Relaxed structures: LaScO3/Y0.5Bi0.5Al0.25Sc0.75O3 on GdScO3(001)

Each layer is strained to the substrate's lattice, and an alloy is one ordered cell. In a superlattice, the layers' middles were held while the interfaces relaxed.

A superlattice of the two layers (Al3Bi6La11O72Sc21Y7), relaxed in r2SCAN:
120
Lattice="5.601 0 0 0 5.601 0 -0.0555 -0.0026 48.0877" pbc="T T T"
Sc 5.59 5.59 0.015
Sc 2.836 2.831 0.053
O 3.956 1.15 0.512
O 4.499 3.932 0.524
O 0.531 0.144 2.091
La 5.544 2.568 2.133
O 2.283 2.94 2.091
La 2.864 5.395 2.103
O 3.946 1.139 3.747
O 4.462 3.936 3.751
Sc 2.802 2.802 4.158
Sc 0.004 5.596 4.154
O 1.141 1.663 4.572
O 1.661 4.462 4.578
La 2.744 0.213 6.209
O 3.319 2.661 6.212
La 0.059 3.013 6.21
O 5.084 5.463 6.212
O 1.139 1.665 7.838
O 1.662 4.465 7.838
Sc 0 0 8.263
Sc 2.8 2.8 8.263
O 3.939 1.136 8.688
O 4.462 3.936 8.688
O 0.519 0.14 10.329
La 5.54 2.589 10.329
O 2.281 2.94 10.329
La 2.862 5.389 10.329
O 3.939 1.136 11.969
O 4.462 3.936 11.969
Sc 0 0 12.395
Sc 2.8 2.8 12.395
O 1.139 1.665 12.82
O 1.662 4.465 12.82
La 2.739 0.212 14.46
O 3.32 2.661 14.46
La 0.061 3.012 14.46
O 5.082 5.461 14.46
O 1.138 1.666 16.114
O 1.658 4.465 16.098
Sc 2.8 2.807 16.532
Sc 0 5.599 16.539
O 3.939 1.14 16.966
O 4.461 3.938 16.961
O 0.52 0.133 18.617
La 5.538 2.58 18.599
O 2.284 2.963 18.611
La 2.863 5.403 18.617
O 3.948 1.136 20.237
O 4.518 3.91 20.284
Sc 0.001 0.013 20.715
Sc 2.804 2.813 20.67
O 1.157 1.665 21.091
O 1.73 4.531 21.179
Y 2.717 0.276 22.718
O 3.311 2.528 22.677
La 0.044 3.044 22.689
O 4.969 5.47 22.783
O 1.14 1.53 24.223
O 1.605 4.509 24.19
Sc 2.781 2.78 24.638
Al 0.02 0.004 24.654
O 4.519 4.005 25.044
O 4.002 1.061 25.065
O 0.633 0.127 26.499
Bi 5.52 2.578 26.536
O 2.188 3.091 26.584
Y 2.86 5.325 26.562
O 4.471 3.917 28.047
O 3.815 1.033 28.109
Sc -0.008 0 28.557
Sc 2.785 2.798 28.558
O 1.756 4.559 29.011
O 1.104 1.68 29.067
Y 2.725 0.273 30.544
O 3.39 2.512 30.535
Bi 0.052 3.037 30.584
O 4.946 5.452 30.633
O 1.61 4.541 32.043
O 1.062 1.587 32.057
Al -0.021 -0.001 32.479
Sc 2.779 2.799 32.479
O 3.948 1.058 32.915
O 4.496 4.012 32.901
O 0.609 0.144 34.316
Bi 5.508 2.563 34.367
O 2.166 3.086 34.413
Y 2.829 5.323 34.409
O 3.796 1.031 35.949
O 4.456 3.916 35.882
Sc -0.03 -0.001 36.381
Sc 2.771 2.799 36.381
O 1.745 4.567 36.814
O 1.085 1.683 36.881
O 3.375 2.513 38.349
Y 2.712 0.275 38.353
Bi 0.033 3.036 38.396
O 4.932 5.454 38.446
O 1.593 4.539 39.841
O 1.042 1.584 39.854
Al -0.043 -0.002 40.269
Sc 2.755 2.796 40.277
O 3.924 1.052 40.699
O 4.476 4.005 40.688
O 0.585 0.136 42.096
Bi 5.477 2.562 42.146
O 2.14 3.084 42.208
Y 2.8 5.322 42.186
O 4.424 3.917 43.635
O 3.772 1.05 43.701
Sc 5.534 5.592 44.137
Sc 2.757 2.812 44.176
O 1.714 4.567 44.601
O 1.063 1.676 44.688
Y 2.669 0.301 46.124
O 3.401 2.505 46.147
O 4.842 5.435 46.126
Bi 0.021 3.004 46.174
O 1.093 1.68 47.654
O 1.718 4.561 47.68
